Relaxed structures from a DFT study of C on O's site in a stack of amorphous HfO2 between TiN(001) electrodes with 5.2 more O per nm²

They can include metastable forms and reference structures, such as a clean host or a free molecule. Learned potentials proposed many of the starting structures, and made any amorphous part.

A periodic cell (CHf53N65O117Ti65), relaxed in HSE06:
301
Lattice="10.79 0 0 0 10.79 0 0.7237 -0.3621 28.615" pbc="T T T"
Ti 1.789 1.551 0.049
Ti 0.943 5.587 0.037
Ti 5.22 6.509 0.035
Ti 3.411 3.998 0.127
N 9.682 5.214 0.132
N 2.992 6.086 0.143
N 7.229 6.89 0.145
Ti 2.487 8.111 0.117
N 8.878 9.404 0.132
N 2.101 10.209 0.064
Ti 4.384 10.661 0.055
N 6.361 0.302 0.194
N 3.866 1.92 0.198
N 7.988 2.715 0.232
Ti 10.131 3.13 0.181
N 5.555 4.437 0.234
N 0.546 7.699 0.222
N 4.781 8.588 0.185
N 10.498 1.122 0.308
N 1.37 3.558 0.251
N 8.444 0.679 2.243
N 1.803 1.505 2.227
N 5.948 2.342 2.181
N 10.098 3.174 2.247
N 3.463 4.007 2.213
N 7.629 4.838 2.214
N 0.968 5.658 2.228
N 5.135 6.514 2.203
N 9.269 7.326 2.184
N 2.622 8.174 2.186
Ti 4.738 8.61 2.232
N 6.811 8.996 2.188
Ti 8.905 9.399 2.238
Ti 2.124 10.205 2.226
N 4.291 10.645 2.181
Ti 6.445 0.321 2.254
Ti 10.455 1.042 2.291
Ti 3.938 1.911 2.279
Ti 7.965 2.753 2.261
Ti 1.417 3.575 2.323
Ti 5.552 4.397 2.272
Ti 9.688 5.282 2.298
Ti 3.019 6.11 2.269
Ti 7.24 6.894 2.267
Ti 0.507 7.773 2.263
N 0.125 9.819 2.251
N 6.378 0.282 4.343
N 3.884 1.944 4.348
Ti 10.124 3.164 4.344
Ti 3.449 4.031 4.306
N 5.555 4.434 4.341
N 3.058 6.091 4.336
Ti 5.172 6.54 4.349
N 7.218 6.93 4.316
Ti 2.685 8.17 4.329
N 4.728 8.586 4.308
Ti 6.77 8.998 4.324
N 8.863 9.426 4.34
N 2.23 10.247 4.315
Ti 4.298 10.633 4.309
Ti 8.466 0.69 4.38
N 10.522 1.116 4.366
Ti 1.794 1.543 4.365
Ti 5.963 2.347 4.351
N 8.04 2.766 4.352
N 1.394 3.609 4.371
Ti 7.658 4.863 4.358
N 9.692 5.266 4.361
Ti 0.944 5.65 4.365
Ti 9.246 7.359 4.366
N 0.561 7.758 4.356
Ti 0.149 9.867 4.416
Ti 10.496 1.131 6.44
Ti 3.947 1.935 6.424
Ti 8.02 2.774 6.439
Ti 1.431 3.622 6.419
Ti 5.544 4.37 6.401
Ti 9.733 5.278 6.432
Ti 3.036 6.082 6.4
N 5.152 6.514 6.437
Ti 7.24 6.952 6.376
Ti 4.752 8.657 6.377
N 6.801 9.017 6.444
Ti 8.856 9.447 6.445
Ti 2.24 10.28 6.419
Ti 6.398 0.313 6.451
N 8.456 0.716 6.509
N 1.823 1.55 6.504
N 5.979 2.35 6.501
N 10.124 3.211 6.484
N 3.485 4.018 6.475
N 7.636 4.861 6.48
N 0.989 5.7 6.502
N 9.293 7.374 6.498
Ti 0.578 7.797 6.451
N 2.671 8.192 6.456
N 10.951 9.866 6.523
N 4.325 10.672 6.453
N 3.054 6.078 8.428
N 7.211 6.957 8.445
N 6.389 0.296 8.546
N 10.555 1.163 8.537
N 3.906 1.958 8.469
N 8.029 2.804 8.48
N 5.597 4.396 8.511
N 9.685 5.329 8.534
Ti 5.205 6.49 8.484
Ti 2.791 8.21 8.495
N 4.774 8.608 8.523
N 8.845 9.461 8.521
N 2.272 10.269 8.468
Ti 1.831 1.593 8.636
N 1.429 3.644 8.551
Ti 7.669 4.866 8.586
Ti 9.158 7.447 8.63
N 0.651 7.863 8.624
Ti 10.989 9.944 8.593
Ti 5.993 2.355 8.711
Ti 1.033 5.661 8.66
Ti 8.463 0.717 8.784
Ti 10.138 3.198 8.845
Ti 3.463 4.019 8.793
Ti 4.32 -0.06 8.861
Ti 6.735 8.958 8.941
O 5.108 6.183 10.346
O 2.947 8.135 10.418
O 8.588 0.954 10.547
O 7.664 4.964 10.515
O 0.763 5.932 10.49
O 9.128 7.455 10.5
O 4.298 0.181 10.617
O 2.005 1.517 10.63
O 5.789 2.437 10.564
O 10.019 3.517 10.574
O 3.728 3.823 10.599
O 10.984 9.891 10.576
O 6.58 8.611 10.767
Hf 1.002 8.016 10.97
Hf 5.812 4.421 11.219
Hf 9.616 5.444 11.218
Hf 4.68 7.795 11.483
Hf 3.929 1.916 11.636
Hf 1.027 0.456 11.978
Hf 8.377 8.454 12.335
Hf 8.418 1.521 12.414
O 10.587 7.312 12.365
O 1.675 9.389 12.512
O 7.266 3.112 12.568
O 7.713 10.404 12.59
O 3.044 7.046 12.726
O 5.472 6.12 12.774
O 10.422 1.666 12.926
O 4.785 3.657 12.915
O 8.331 6.468 12.929
O 4.499 9.205 12.887
O 2.474 1.315 13.141
O 10.18 4.731 13.066
O 2.212 4.1 13.327
O 4.995 1.18 13.447
O 6.806 8.294 13.64
Hf 3.657 5.379 13.708
Hf 6.046 10.205 13.901
Hf 0.569 3.453 14.089
Hf 10.174 6.587 14.142
Hf 2.804 8.693 14.076
O 9.511 8.799 14.131
O 7.473 1.274 14.449
Hf 6.2 2.979 14.376
Hf 6.793 6.38 14.429
O 7.535 4.522 14.771
O 0.995 7.807 14.829
O 1.713 10.285 15.018
Hf 3.206 1.053 15.103
O 0.745 5.345 15.125
O 4.235 9.94 15.14
O 5.101 5.089 15.186
O 3.22 6.725 15.326
O 10.12 0.829 15.725
O 1.821 2.602 15.711
O 8.732 6.568 15.677
Hf 10.736 9.416 15.681
O 4.718 2.343 15.823
O 10.024 3.409 15.827
O 6.638 9.998 15.874
O 6.288 7.193 16.287
Hf 7.95 0.761 16.435
O 7.255 2.773 16.494
Hf 8.625 4.587 16.525
Hf 1.377 6.573 16.601
C 10.816 1.15 16.776
O 8.98 9.748 16.94
Hf 4.553 6.251 16.968
O 3.421 0.38 17.134
O 11.017 8.08 17.173
Hf 4.915 9.726 17.163
O 0.518 0.101 17.383
Hf 0.751 3.221 17.35
O 3.812 8.111 17.369
Hf 7.863 8.104 17.437
O 10.692 5.266 17.502
Hf 5.566 2.674 17.653
O 6.343 0.701 17.839
O 2.73 5.52 17.755
O 5.732 4.663 17.906
O 9.05 1.349 18.142
O 8.42 4.09 18.446
O 8.283 6.403 18.381
O 6.277 8.734 18.438
O 1.687 2.1 18.699
Hf 2.622 0.337 18.989
Hf 9.951 10.497 19.137
O 4.443 1.905 19.199
O 4.791 6.4 19.32
O 8.733 8.893 19.301
Hf 9.944 5.636 19.43
O 4.438 10.089 19.352
O 10.688 3.691 19.496
O 1.167 9.768 19.554
O 6.678 2.732 19.676
Hf 6.775 5.257 19.681
O 1.014 6.555 19.72
Hf 6.16 0.55 19.932
Hf 8.774 2.624 19.873
Hf 2.896 5.913 20.017
O 2.831 3.929 20.163
O 10.476 1.321 20.346
Hf 5.1 8.219 20.303
O 8.165 0.582 20.394
O 6.994 7.112 20.534
O 8.546 4.754 20.744
O 3.01 7.938 20.726
O 2.717 1.13 20.86
Hf 1.219 2.649 20.85
Hf 4.39 2.901 21.005
Hf 0.856 8.254 20.983
O 9.832 7.102 21.134
O 6.35 9.624 21.188
Hf 8.318 8.54 21.251
O 10.131 9.691 21.253
O 5.562 4.546 21.366
O 5.454 1.297 21.703
O 8.938 2.636 22.017
O 11.303 4.202 22.049
O 2.846 5.818 22.107
O 5.121 7.262 22.171
Hf 9.609 0.72 22.298
O 3.883 9.868 22.444
O 2.941 2.881 22.517
O 0.782 1.297 22.592
Hf 9.36 4.59 22.77
O 8.177 10.046 22.838
Hf 2.761 0.718 22.924
O 1.334 8.222 22.934
Hf 3.411 7.761 23.136
Hf 5.817 -0.241 23.156
Hf 5.863 5.483 23.247
O 7.754 5.783 23.174
Hf 1.955 4.644 23.519
O 4.331 1.105 24.205
O 10.791 5.634 24.17
O 6.99 0.976 24.312
O 9.633 0.898 24.407
O 6.375 3.655 24.366
O 3.881 4.399 24.436
O 6.506 9.132 24.445
O 9.29 3.623 24.507
O 1.852 -0.017 24.594
O 2.369 6.52 24.622
O 4.952 6.703 24.606
O 9.694 8.677 24.597
O 3.931 8.975 24.736
O 1.162 3.228 24.827
Hf 11.219 7.58 24.972
Hf 8.312 10.003 25.056
Hf 4.848 2.761 25.268
Hf 7.91 2.414 25.375
Hf 11.381 1.347 25.455
Hf 10.488 4.536 26.032
Hf 5.557 8.221 26.021
Hf 3.671 5.723 26.144
Hf 2.943 9.887 26.19
O 1.248 8.78 26.432
O 8.29 0.755 26.574
O 10.214 6.614 26.601
O 6.279 2.327 26.679
O 7.499 8.758 26.716
O 10.494 -0.142 26.825
O 2.351 1.044 26.794
O 4.086 3.785 26.844
O 8.508 4.194 26.77
O 1.687 5.186 26.787
O 5.682 6.235 26.848
O 4.929 10.1 26.813
O 10.671 2.654 26.897
O 3.59 7.75 26.863
Ti 9.128 0.427 28.226
Ti 11.391 9.602 28.176
Ti 6.598 2.002 28.549
Ti 10.007 6.879 28.464
Ti 8.323 4.436 28.554
Ti 7.559 8.639 28.574

A periodic cell (Hf53N65O118Ti65), relaxed in HSE06:
301
Lattice="10.79 0 0 0 10.79 0 0.7237 -0.3621 28.615" pbc="T T T"
Ti 5.207 6.517 0.045
Ti 1.782 1.559 0.06
Ti 3.4 4.003 0.14
N 9.667 5.22 0.136
Ti 0.931 5.593 0.053
Ti 2.466 8.125 0.12
N 8.864 9.411 0.141
N 2.091 10.216 0.072
Ti 4.379 10.67 0.066
N 6.353 0.31 0.201
N 3.856 1.927 0.211
N 7.975 2.722 0.24
Ti 10.123 3.135 0.185
N 5.544 4.447 0.249
N 2.983 6.096 0.156
N 7.215 6.899 0.16
N 0.534 7.712 0.226
N 4.773 8.597 0.209
N 10.487 1.13 0.316
N 1.359 3.565 0.256
N 1.793 1.513 2.232
N 5.937 2.35 2.196
N 10.083 3.181 2.249
N 3.454 4.015 2.227
N 7.615 4.846 2.223
N 0.957 5.665 2.231
N 5.123 6.521 2.219
N 9.256 7.334 2.2
N 2.612 8.181 2.192
Ti 4.721 8.616 2.245
N 6.797 9.004 2.212
N 0.112 9.826 2.25
Ti 2.112 10.211 2.239
N 4.281 10.654 2.195
Ti 6.436 0.322 2.268
N 8.432 0.686 2.251
Ti 10.441 1.05 2.296
Ti 3.925 1.915 2.291
Ti 7.959 2.76 2.266
Ti 1.394 3.58 2.331
Ti 5.558 4.415 2.286
Ti 9.657 5.283 2.302
Ti 3.025 6.125 2.277
Ti 7.214 6.907 2.282
Ti 0.503 7.783 2.271
Ti 8.894 9.41 2.251
Ti 10.129 3.18 4.343
Ti 3.428 4.032 4.319
N 3.048 6.099 4.344
N 7.208 6.936 4.339
Ti 2.661 8.173 4.346
N 4.716 8.592 4.328
N 8.849 9.434 4.346
N 2.218 10.254 4.319
Ti 4.307 10.648 4.328
N 6.366 0.292 4.355
Ti 8.431 0.695 4.385
N 10.51 1.124 4.371
Ti 1.805 1.559 4.358
N 3.876 1.952 4.36
Ti 5.936 2.359 4.367
N 8.029 2.777 4.363
N 1.385 3.614 4.376
N 5.544 4.445 4.36
Ti 7.655 4.872 4.364
N 9.685 5.274 4.362
Ti 0.933 5.65 4.356
Ti 5.163 6.548 4.37
Ti 9.24 7.366 4.383
N 0.546 7.765 4.352
Ti 6.776 9.008 4.358
Ti 0.117 9.869 4.412
Ti 10.478 1.148 6.44
Ti 3.931 1.947 6.431
Ti 1.417 3.613 6.414
Ti 5.556 4.399 6.419
Ti 9.701 5.266 6.433
Ti 3.062 6.088 6.41
Ti 7.213 6.947 6.406
Ti 0.58 7.81 6.44
N 2.654 8.197 6.45
Ti 4.715 8.646 6.401
Ti 8.862 9.465 6.441
Ti 2.213 10.29 6.416
Ti 6.394 0.333 6.456
N 8.445 0.727 6.513
N 1.813 1.558 6.502
N 5.968 2.367 6.516
Ti 8.02 2.79 6.459
N 10.115 3.218 6.484
N 3.483 4.022 6.481
N 7.627 4.872 6.497
N 0.983 5.702 6.479
N 5.144 6.524 6.478
N 9.28 7.381 6.518
N 6.786 9.023 6.497
N 10.933 9.877 6.518
N 4.314 10.678 6.47
N 3.055 6.079 8.434
N 2.245 10.279 8.447
N 6.385 0.31 8.539
N 10.539 1.178 8.533
N 3.897 1.956 8.489
N 8.03 2.813 8.493
N 1.421 3.633 8.536
N 9.682 5.316 8.505
N 7.23 6.952 8.479
Ti 2.698 8.228 8.478
N 8.85 9.473 8.534
N 5.599 4.428 8.587
Ti 7.698 4.899 8.637
Ti 1.033 5.64 8.624
Ti 5.193 6.471 8.569
Ti 9.203 7.451 8.624
N 0.604 7.865 8.577
N 4.737 8.605 8.639
Ti 10.934 9.97 8.596
Ti 1.836 1.586 8.664
Ti 5.976 2.362 8.731
Ti 4.316 -0.065 8.821
Ti 8.438 0.736 8.817
Ti 10.14 3.199 8.85
Ti 3.45 4.019 8.811
Ti 6.796 8.992 8.835
O 0.762 5.866 10.395
O 2.736 8.18 10.361
O 5.125 6.345 10.457
O 4.29 0.048 10.598
O 8.536 0.951 10.571
O 2.015 1.476 10.622
O 5.765 2.397 10.567
O 10.056 3.498 10.583
O 3.724 3.841 10.6
O 7.718 4.982 10.551
O 9.362 7.513 10.609
O 10.935 9.941 10.559
O 6.68 8.701 10.703
Hf 0.814 7.998 10.94
Hf 4.598 8.209 11.143
Hf 5.842 4.441 11.228
Hf 9.707 5.384 11.328
Hf 3.928 1.903 11.626
Hf 1.024 0.424 12.012
Hf 8.23 8.472 12.292
O 11.004 6.891 12.43
Hf 8.406 1.5 12.462
O 1.637 9.324 12.471
O 7.23 3.073 12.571
O 3.425 7.103 12.62
O 7.664 10.4 12.635
O 5.753 5.726 12.843
O 4.522 9.335 12.775
O 10.406 1.607 12.913
O 4.703 3.512 12.879
O 8.448 6.501 12.927
O 2.432 1.427 13.121
O 2.167 4.276 13.207
O 10.089 4.601 13.185
O 4.916 1.121 13.516
Hf 3.753 5.367 13.601
O 6.74 8.235 13.628
Hf 2.878 8.627 13.972
O 9.607 8.74 13.953
Hf 6.016 10.189 13.958
Hf 0.682 3.469 14.105
Hf 10.227 6.604 14.164
Hf 6.158 2.986 14.376
Hf 6.883 6.302 14.42
O 7.42 1.239 14.481
O 7.604 4.447 14.81
O 1.074 7.846 14.822
O 1.733 10.332 14.906
Hf 3.199 1.052 15.076
O 4.213 9.77 15.126
O 5.092 4.918 15.195
O 0.785 5.383 15.18
O 3.297 6.681 15.182
O 10.059 0.786 15.648
O 2.017 2.728 15.639
Hf 10.778 9.461 15.625
O 8.711 6.557 15.712
O 4.793 2.245 15.86
O 6.568 9.922 15.936
O 10.259 3.396 15.983
O 6.204 7.117 16.249
Hf 7.962 0.703 16.46
O 7.342 2.746 16.543
Hf 8.749 4.515 16.516
O 11.027 1.154 16.612
Hf 1.516 6.726 16.575
O 8.953 9.642 16.778
Hf 4.549 6.085 16.899
O 3.411 0.295 17.087
O 11.089 8.162 17.143
Hf 4.796 9.556 17.152
Hf 1.127 3.596 17.325
O 3.56 7.901 17.311
O 0.523 0.008 17.392
Hf 7.801 8.072 17.373
O 2.646 5.138 17.471
O 10.752 5.416 17.531
Hf 5.641 2.639 17.651
O 6.353 0.652 17.871
O 5.739 4.646 17.922
O 8.997 1.288 18.17
O 8.444 4.139 18.443
O 8.276 6.463 18.432
O 6.148 8.577 18.396
O 1.699 2.162 18.594
Hf 2.614 0.39 18.938
Hf 9.969 10.533 19.106
O 4.455 1.887 19.183
O 8.616 9.021 19.235
O 4.703 6.369 19.324
O 4.388 10.035 19.309
Hf 9.97 5.686 19.422
O 10.732 3.755 19.492
O 1.197 9.793 19.544
O 6.698 2.741 19.675
Hf 6.805 5.271 19.676
O 1.09 6.567 19.732
Hf 8.803 2.641 19.837
Hf 6.172 0.553 19.925
O 2.823 3.932 20.155
Hf 2.917 5.915 20.198
O 10.487 1.349 20.312
Hf 5.087 8.207 20.297
O 8.149 0.637 20.484
O 6.97 7.125 20.545
O 8.558 4.78 20.742
O 2.706 1.166 20.832
Hf 1.209 2.68 20.839
O 3.012 7.958 20.817
Hf 4.391 2.893 20.987
O 9.838 7.174 21.034
Hf 0.867 8.298 20.972
Hf 8.297 8.598 21.184
O 6.325 9.632 21.162
O 10.126 9.72 21.217
O 5.546 4.552 21.364
O 5.436 1.302 21.701
O 8.97 2.666 22.002
O 11.32 4.231 22.065
O 2.893 5.807 22.191
O 5.114 7.266 22.186
Hf 9.589 0.731 22.277
O 2.945 2.895 22.518
O 3.871 9.896 22.464
O 0.771 1.31 22.567
Hf 9.355 4.58 22.772
O 8.171 10.034 22.826
Hf 2.746 0.751 22.914
O 1.314 8.217 22.941
Hf 5.798 -0.222 23.154
Hf 5.854 5.493 23.241
O 7.746 5.765 23.176
Hf 3.405 7.785 23.157
Hf 1.933 4.628 23.575
O 4.324 1.116 24.212
O 10.782 5.631 24.195
O 6.99 0.988 24.299
O 9.629 0.887 24.393
O 6.354 3.659 24.38
O 6.488 9.151 24.449
O 9.28 3.62 24.519
O 3.853 4.397 24.473
O 1.847 0.003 24.593
O 2.356 6.533 24.646
O 4.943 6.705 24.619
O 9.683 8.677 24.61
O 1.149 3.215 24.841
O 3.922 8.985 24.75
Hf 11.213 7.586 24.979
Hf 8.303 10.008 25.042
Hf 4.83 2.767 25.283
Hf 7.89 2.421 25.381
Hf 11.357 1.334 25.466
Hf 5.548 8.23 26.022
Hf 10.464 4.543 26.052
Hf 3.66 5.731 26.163
Hf 2.933 9.903 26.199
O 1.241 8.792 26.439
O 8.283 0.757 26.568
O 10.2 6.624 26.615
O 6.267 2.326 26.691
O 7.486 8.762 26.723
O 10.486 -0.136 26.835
O 2.342 1.052 26.805
O 8.488 4.206 26.78
O 1.674 5.187 26.797
O 4.919 10.107 26.826
O 10.654 2.658 26.905
O 4.082 3.795 26.868
O 5.675 6.248 26.863
O 3.584 7.76 26.876
Ti 9.111 0.431 28.227
Ti 11.382 9.605 28.191
Ti 9.995 6.891 28.47
Ti 6.585 2.01 28.562
Ti 8.312 4.445 28.565
Ti 7.554 8.647 28.575
